Relaxed surfaces of Sr3Mn2O7 (I4/mmm)

Miller indices refer to the conventional cell with roughly a = 3.9 Å, c = 20.3 Å. A slab's termination, or an adsorbate's site, needn't be the most stable one. Unless it was free, the lattice is the bulk crystal's, which may come from another functional.

A (001) slab (8 Mn, 28 O and 12 Sr atoms), relaxed in r2SCAN:
48
Lattice="5.3576 0 0 0 5.3576 0 0 0 33.1076" pbc="T T F"
O 0 0 7.705
O 2.679 2.679 7.705
Sr 2.679 0 7.876
Sr 0 2.679 7.876
Mn 0 0 9.588
O 1.339 1.339 9.604
O 4.018 1.339 9.604
Mn 2.679 2.679 9.588
O 1.339 4.018 9.604
O 4.018 4.018 9.604
O 0 0 11.537
Sr 2.679 0 11.545
Sr 0 2.679 11.545
O 2.679 2.679 11.537
Mn 0 0 13.47
O 1.339 1.339 13.454
O 4.018 1.339 13.454
Mn 2.679 2.679 13.47
O 1.339 4.018 13.454
O 4.018 4.018 13.454
Sr 2.679 0 15.219
Sr 0 2.679 15.219
O 0 0 15.375
O 2.679 2.679 15.375
O 2.679 0 17.732
O 0 2.679 17.732
Sr 0 0 17.889
Sr 2.679 2.679 17.889
Mn 2.679 0 19.638
Mn 0 2.679 19.638
O 1.339 1.339 19.654
O 4.018 1.339 19.654
O 1.339 4.018 19.654
O 4.018 4.018 19.654
Sr 0 0 21.562
O 2.679 0 21.57
O 0 2.679 21.57
Sr 2.679 2.679 21.562
Mn 2.679 0 23.519
O 1.339 1.339 23.504
O 4.018 1.339 23.504
Mn 0 2.679 23.519
O 1.339 4.018 23.504
O 4.018 4.018 23.504
Sr 0 0 25.231
Sr 2.679 2.679 25.231
O 2.679 0 25.403
O 0 2.679 25.403
